Relaxed surfaces of SnPt5Ag10 (R-3m)

Miller indices refer to the conventional cell with roughly a = 5.7 Å, c = 28.6 Å. A slab's termination, or an adsorbate's site, needn't be the most stable one. Unless it was free, the lattice is the bulk crystal's, which may come from another functional.

A (0001) slab with NH3 added as an adsorbate (Ag30H3NPt15Sn3), relaxed in r2SCAN with the first 24 atoms held:
52
Lattice="0 9.8293 0 -8.5124 4.9147 0 0 0 21.6323" pbc="T T F"
Ag -4.256 2.457 5.981
Ag -1.419 2.457 5.981
Ag -5.675 4.915 5.981
Ag 0 4.915 5.981
Ag -7.093 7.372 5.981
Ag -4.257 7.372 5.981
Ag -1.418 7.372 5.981
Ag -2.837 9.83 5.981
Ag -7.094 12.286 5.981
Pt 0 0 6.157
Pt -2.837 4.915 6.157
Pt -5.675 9.829 6.157
Ag -2.837 1.638 8.4
Ag 0 1.638 8.4
Ag -7.094 4.096 8.4
Ag -4.256 4.096 8.4
Ag -1.419 4.096 8.4
Ag -5.675 6.553 8.4
Ag -2.837 6.553 8.4
Ag 0 6.553 8.4
Ag -7.094 9.01 8.4
Ag -4.256 9.01 8.4
Ag -1.419 9.01 8.4
Ag -5.675 11.468 8.4
Ag -1.425 0.822 10.744
Ag -7.088 5.738 10.744
Ag 0.001 8.184 10.744
Pt -5.677 3.278 10.763
Ag -2.841 3.283 10.761
Pt 0 3.274 10.763
Ag -4.249 5.734 10.761
Ag -1.422 5.728 10.761
Ag -5.67 8.197 10.761
Pt -2.835 8.193 10.763
Ag -7.09 10.642 10.761
Ag -4.263 10.649 10.761
Pt -1.412 2.449 13.068
Pt -4.262 2.463 13.07
Pt -5.685 4.913 13.068
Pt -0.002 4.907 13.07
Pt -7.098 7.368 13.068
Pt -4.248 7.375 13.07
Pt -1.415 7.382 13.068
Pt -2.831 9.828 13.068
Pt -7.095 12.293 13.068
Sn 0.001 0 13.463
Sn -2.837 4.915 13.485
Sn -5.674 9.83 13.485
N 0 0.003 15.815
H -7.71 5.438 16.152
H -0.851 10.268 16.152
H -8.463 13.793 16.155
